Relaxed structures: Pmn21 Cu2MgSiSe4(010) on I-42d CuGaSe2(101)

2 cells of Cu2MgSiSe4(010) on 3 of CuGaSe2(101), with [001] along [11-1]; the film is strained by +4.6% and −3.4% in the plane and +0.0% along its normal. The learned potential PET-MAD placed the film on the substrate, for up to three pairs of terminations. DFT then relaxed up to 6 Å on each side of the interface, with the rest of the substrate held and the rest of the film rigid, and the same atoms of each slab alone.

The strained slab of Pmn21 Cu2MgSiSe4(010) alone (32 Cu, 16 Mg, 64 Se and 16 Si atoms), relaxed in r2SCAN+rVV10:
128
Lattice="-2.7971 6.1885 0 -13.9858 -6.1885 0 0 0 38.4" pbc="T T F"
Se -14.475 -2.093 6.705
Se -10.795 -0.476 6.702
Se -7.482 1.001 6.705
Se -3.803 2.618 6.702
Cu -13.496 -4.072 7.457
Cu -9.935 -2.511 7.45
Cu -6.503 -0.977 7.457
Cu -2.942 0.583 7.45
Se -7.637 -3.049 7.577
Se -0.644 0.045 7.577
Si -9.466 0.991 7.827
Si -2.473 4.085 7.827
Se -11.251 -4.346 8.136
Se -4.258 -1.251 8.136
Mg -12.943 -0.587 8.105
Mg -5.95 2.508 8.105
Mg -8.094 -2.033 9.953
Se -9.194 0.37 10.025
Mg -1.101 1.061 9.953
Se -2.201 3.464 10.025
Si -11.562 -3.646 10.306
Si -4.569 -0.552 10.306
Se -12.521 -1.546 10.434
Se -5.528 1.548 10.434
Cu -14.782 -1.224 11.27
Cu -11.254 0.348 11.27
Cu -7.789 1.87 11.27
Cu -4.261 3.442 11.27
Se -12.893 -5.17 11.376
Se -9.539 -3.676 11.38
Se -5.9 -2.076 11.376
Se -2.546 -0.582 11.38
Se -14.472 -2.159 13.495
Se -10.78 -0.522 13.499
Se -7.479 0.935 13.495
Se -3.787 2.572 13.499
Cu -13.336 -4.321 13.611
Cu -9.866 -2.767 13.62
Cu -6.343 -1.227 13.611
Cu -2.873 0.327 13.62
Se -7.625 -3.078 14.508
Se -0.632 0.016 14.508
Si -9.479 0.995 14.623
Si -2.486 4.089 14.623
Se -11.262 -4.31 14.841
Se -4.269 -1.216 14.841
Mg -12.994 -0.522 14.828
Mg -6.001 2.572 14.828
Mg -8.099 -2.069 16.815
Se -9.171 0.329 16.793
Mg -1.107 1.026 16.815
Se -2.178 3.423 16.793
Si -11.577 -3.65 17.012
Si -4.584 -0.556 17.012
Se -12.521 -1.536 17.132
Se -5.528 1.558 17.132
Cu -14.763 -1.23 18.016
Cu -11.244 0.325 18.023
Cu -7.77 1.864 18.016
Cu -4.251 3.42 18.023
Se -12.873 -5.171 18.137
Se -9.579 -3.704 18.144
Se -5.88 -2.077 18.137
Se -2.587 -0.61 18.144
Se -14.472 -2.159 20.256
Se -10.78 -0.522 20.259
Se -7.479 0.935 20.256
Se -3.787 2.572 20.259
Cu -13.336 -4.321 20.371
Cu -9.866 -2.767 20.381
Cu -6.343 -1.227 20.371
Cu -2.873 0.327 20.381
Se -7.625 -3.078 21.268
Se -0.632 0.016 21.268
Si -9.479 0.995 21.384
Si -2.486 4.089 21.384
Se -11.262 -4.31 21.602
Se -4.269 -1.216 21.602
Mg -12.994 -0.522 21.588
Mg -6.001 2.572 21.588
Mg -8.099 -2.069 23.576
Se -9.171 0.329 23.554
Mg -1.107 1.026 23.576
Se -2.178 3.423 23.554
Si -11.577 -3.65 23.772
Si -4.584 -0.556 23.772
Se -12.521 -1.536 23.893
Se -5.528 1.558 23.893
Cu -14.763 -1.23 24.776
Cu -11.244 0.325 24.783
Cu -7.77 1.864 24.776
Cu -4.251 3.42 24.783
Se -12.873 -5.171 24.897
Se -9.579 -3.704 24.905
Se -5.88 -2.077 24.897
Se -2.587 -0.61 24.905
Se -14.472 -2.159 27.016
Se -10.78 -0.522 27.02
Se -7.479 0.935 27.016
Se -3.787 2.572 27.02
Cu -13.336 -4.321 27.132
Cu -9.866 -2.767 27.141
Cu -6.343 -1.227 27.132
Cu -2.873 0.327 27.141
Se -7.624 -3.088 27.976
Se -0.631 0.006 27.976
Si -9.479 0.996 28.115
Si -2.487 4.09 28.115
Se -11.278 -4.283 28.362
Se -4.285 -1.189 28.362
Mg -12.998 -0.508 28.401
Mg -6.005 2.586 28.401
Mg -8.07 -2.118 30.307
Se -9.175 0.312 30.277
Mg -1.078 0.976 30.307
Se -2.182 3.406 30.277
Si -11.578 -3.64 30.559
Si -4.585 -0.546 30.559
Se -12.546 -1.496 30.784
Se -5.553 1.598 30.784
Cu -14.85 -0.937 30.923
Cu -11.425 0.601 30.923
Cu -7.857 2.157 30.923
Cu -4.432 3.695 30.923
Se -12.9 -5.102 31.693
Se -9.607 -3.627 31.702
Se -5.907 -2.008 31.693
Se -2.614 -0.533 31.702

The interface (62 Cu, 30 Ga, 16 Mg, 124 Se and 16 Si atoms), relaxed in r2SCAN+rVV10:
248
Lattice="-2.7971 6.1885 0 -13.9858 -6.1885 0 0 0 64.8" pbc="T T F"
Se -12.968 1.667 6.766
Se -7.374 1.667 6.766
Se -1.78 1.667 6.766
Cu -14.066 -5.806 7.457
Cu -11.269 0.382 7.457
Cu -5.675 0.382 7.457
Cu -14.308 -3.24 8.052
Cu -8.714 -3.24 8.052
Cu -5.917 2.949 8.052
Se -15.28 -0.962 8.349
Se -9.686 -0.962 8.349
Se -4.092 -0.962 8.349
Ga -13.901 1.01 8.858
Ga -8.307 1.01 8.858
Ga -2.712 1.01 8.858
Se -12.566 -3.348 9.603
Se -9.768 2.841 9.603
Se -4.174 2.84 9.603
Ga -11.184 -1.436 10.2
Ga -5.59 -1.436 10.2
Ga -2.793 4.752 10.2
Se -12.591 0.419 10.838
Se -6.996 0.419 10.838
Se -1.402 0.419 10.838
Cu -13.991 -3.923 11.441
Cu -11.194 2.265 11.441
Cu -5.6 2.265 11.441
Se -15.363 -2.063 12.065
Se -9.768 -2.063 12.065
Se -6.971 4.126 12.065
Cu -13.986 -0.2 12.689
Cu -8.392 -0.199 12.689
Cu -2.797 -0.199 12.689
Se -12.587 -4.535 13.293
Se -9.79 1.654 13.293
Se -4.196 1.654 13.293
Ga -11.189 -2.662 13.936
Ga -8.392 3.527 13.936
Ga -2.797 3.527 13.936
Se -12.609 -0.798 14.56
Se -7.015 -0.798 14.56
Se -4.217 5.39 14.56
Ga -13.986 -5.124 15.184
Ga -11.189 1.065 15.184
Ga -5.594 1.065 15.184
Se -9.79 -3.251 15.827
Se -6.993 2.938 15.827
Se -1.399 2.938 15.827
Cu -13.986 -1.397 16.431
Cu -8.392 -1.397 16.431
Cu -5.594 4.791 16.431
Se -15.363 0.466 17.055
Se -9.768 0.466 17.055
Se -4.174 0.466 17.055
Cu -11.189 -3.859 17.679
Cu -8.392 2.329 17.679
Cu -2.797 2.329 17.679
Se -12.587 -2.006 18.284
Se -6.993 -2.006 18.284
Se -4.196 4.183 18.284
Ga -11.189 -0.133 18.927
Ga -5.594 -0.133 18.927
Ga -2.797 6.055 18.927
Se -12.609 1.73 19.55
Se -7.014 1.73 19.55
Se -1.42 1.73 19.55
Ga -13.986 -2.595 20.174
Ga -8.392 -2.595 20.174
Ga -5.594 3.593 20.174
Se -15.384 -0.722 20.817
Se -9.79 -0.722 20.817
Se -4.196 -0.722 20.817
Cu -13.986 1.131 21.422
Cu -8.392 1.131 21.422
Cu -2.797 1.131 21.422
Se -12.566 -3.194 22.045
Se -9.768 2.994 22.045
Se -4.174 2.994 22.045
Cu -11.189 -1.331 22.669
Cu -5.594 -1.331 22.669
Cu -2.797 4.858 22.669
Se -12.587 0.523 23.274
Se -6.993 0.523 23.274
Se -1.399 0.523 23.274
Ga -13.986 -3.793 23.917
Ga -11.189 2.396 23.917
Ga -5.594 2.396 23.917
Se -15.406 -1.93 24.541
Se -9.812 -1.93 24.541
Se -7.014 4.259 24.541
Ga -13.986 -0.066 25.164
Ga -8.392 -0.066 25.164
Ga -2.797 -0.066 25.164
Se -12.576 -4.394 25.805
Se -9.753 1.822 25.799
Se -4.216 1.79 25.826
Cu -11.167 -2.548 26.439
Cu -2.805 3.645 26.433
Cu -8.373 3.697 26.467
Se -12.551 -0.669 26.999
Se -4.212 5.513 27.015
Se -6.976 -0.623 27.073
Cu -13.856 -5.136 27.702
Cu -11.042 1.072 27.672
Cu -5.529 1.201 27.782
Se -15.235 -3.203 28.13
Se -9.607 -3.172 28.143
Se -6.986 3.051 28.331
Ga -13.949 -1.243 28.904
Ga -2.855 -1.154 28.928
Ga -8.418 -1.185 28.966
Ga -11.518 -3.636 29.423
Ga -3.158 2.675 29.46
Se -15.407 0.503 29.664
Se -9.948 0.52 29.704
Se -4.27 0.625 29.759
Ga -8.699 2.523 29.953
Se -3.946 4.589 30.5
Se -12.486 -1.927 30.625
Se -6.963 -1.741 30.807
Se -8.668 1.806 32.989
Se -15.711 -1.266 33.081
Se -12.473 0.311 33.123
Se -5.443 3.245 33.075
Cu -7.046 -2.3 33.234
Cu -3.52 -0.878 33.745
Cu -13.932 -5.47 33.76
Cu -10.535 -3.839 33.831
Se -12.818 -3.387 33.995
Se -5.807 -0.355 34.034
Si -13.752 -1.226 34.23
Si -6.727 1.793 34.229
Se -9.108 -2.081 34.431
Mg -10.251 0.304 34.374
Se -2.192 0.954 34.447
Mg -3.271 3.392 34.44
Mg -12.32 -4.425 36.335
Mg -5.328 -1.36 36.355
Se -14.028 -0.635 36.427
Se -7.069 2.424 36.406
Si -8.84 -2.812 36.604
Si -1.869 0.272 36.627
Se -10.684 1.269 36.709
Se -3.718 4.354 36.764
Cu -15.452 -2.158 37.613
Cu -11.931 -0.605 37.611
Cu -8.469 0.913 37.636
Cu -4.984 2.467 37.612
Se -14.535 -4.393 37.714
Se -10.853 -2.772 37.71
Se -7.533 -1.306 37.725
Se -3.88 0.313 37.724
Se -15.743 -1.211 39.837
Se -12.441 0.246 39.841
Se -8.75 1.883 39.837
Se -5.449 3.34 39.841
Cu -14.081 -5.237 39.953
Cu -10.559 -3.697 39.962
Cu -7.088 -2.143 39.953
Cu -3.566 -0.603 39.962
Se -12.8 -3.387 40.849
Se -5.807 -0.292 40.849
Si -13.743 -1.271 40.965
Si -6.75 1.824 40.965
Se -9.163 -2.154 41.183
Mg -10.228 0.247 41.169
Se -2.17 0.94 41.183
Mg -3.235 3.341 41.169
Se -14.051 -0.605 43.135
Se -7.058 2.489 43.135
Mg -12.325 -4.396 43.157
Mg -5.332 -1.302 43.157
Si -8.848 -2.814 43.353
Si -1.855 0.28 43.353
Se -10.701 1.26 43.474
Se -3.708 4.354 43.474
Cu -15.452 -2.14 44.358
Cu -11.978 -0.601 44.364
Cu -8.459 0.954 44.358
Cu -4.985 2.493 44.364
Se -14.545 -4.388 44.478
Se -10.845 -2.76 44.486
Se -7.552 -1.293 44.478
Se -3.852 0.334 44.486
Se -15.743 -1.211 46.598
Se -12.441 0.246 46.601
Se -8.75 1.883 46.598
Se -5.449 3.34 46.601
Cu -14.081 -5.237 46.713
Cu -10.559 -3.697 46.723
Cu -7.088 -2.143 46.713
Cu -3.566 -0.603 46.723
Se -12.8 -3.387 47.61
Se -5.807 -0.292 47.61
Si -13.743 -1.271 47.725
Si -6.75 1.824 47.725
Se -9.163 -2.154 47.944
Mg -10.228 0.247 47.93
Se -2.17 0.94 47.944
Mg -3.235 3.341 47.93
Mg -12.325 -4.396 49.917
Mg -5.332 -1.302 49.917
Se -14.051 -0.605 49.895
Se -7.058 2.489 49.895
Si -8.848 -2.814 50.114
Si -1.855 0.28 50.114
Se -10.701 1.26 50.235
Se -3.708 4.354 50.235
Cu -15.452 -2.14 51.118
Cu -11.978 -0.601 51.125
Cu -8.459 0.954 51.118
Cu -4.985 2.493 51.125
Se -14.545 -4.388 51.239
Se -10.845 -2.76 51.246
Se -7.552 -1.293 51.239
Se -3.852 0.334 51.246
Se -15.743 -1.211 53.358
Se -12.441 0.246 53.362
Se -8.75 1.883 53.358
Se -5.449 3.34 53.362
Cu -14.081 -5.237 53.474
Cu -10.559 -3.697 53.483
Cu -7.088 -2.143 53.474
Cu -3.566 -0.603 53.483
Se -12.801 -3.376 54.318
Se -5.808 -0.282 54.318
Si -13.742 -1.272 54.457
Si -6.75 1.822 54.457
Se -9.147 -2.181 54.703
Mg -10.224 0.232 54.743
Se -2.154 0.913 54.703
Mg -3.231 3.327 54.743
Mg -12.354 -4.346 56.649
Mg -5.361 -1.252 56.649
Se -14.047 -0.588 56.619
Se -7.054 2.506 56.619
Si -8.847 -2.824 56.901
Si -1.854 0.27 56.901
Se -10.676 1.22 57.126
Se -3.683 4.314 57.126
Cu -15.365 -2.433 57.265
Cu -11.797 -0.877 57.265
Cu -8.372 0.662 57.265
Cu -4.804 2.217 57.265
Se -14.518 -4.457 58.035
Se -10.818 -2.837 58.044
Se -7.525 -1.362 58.035
Se -3.825 0.257 58.044
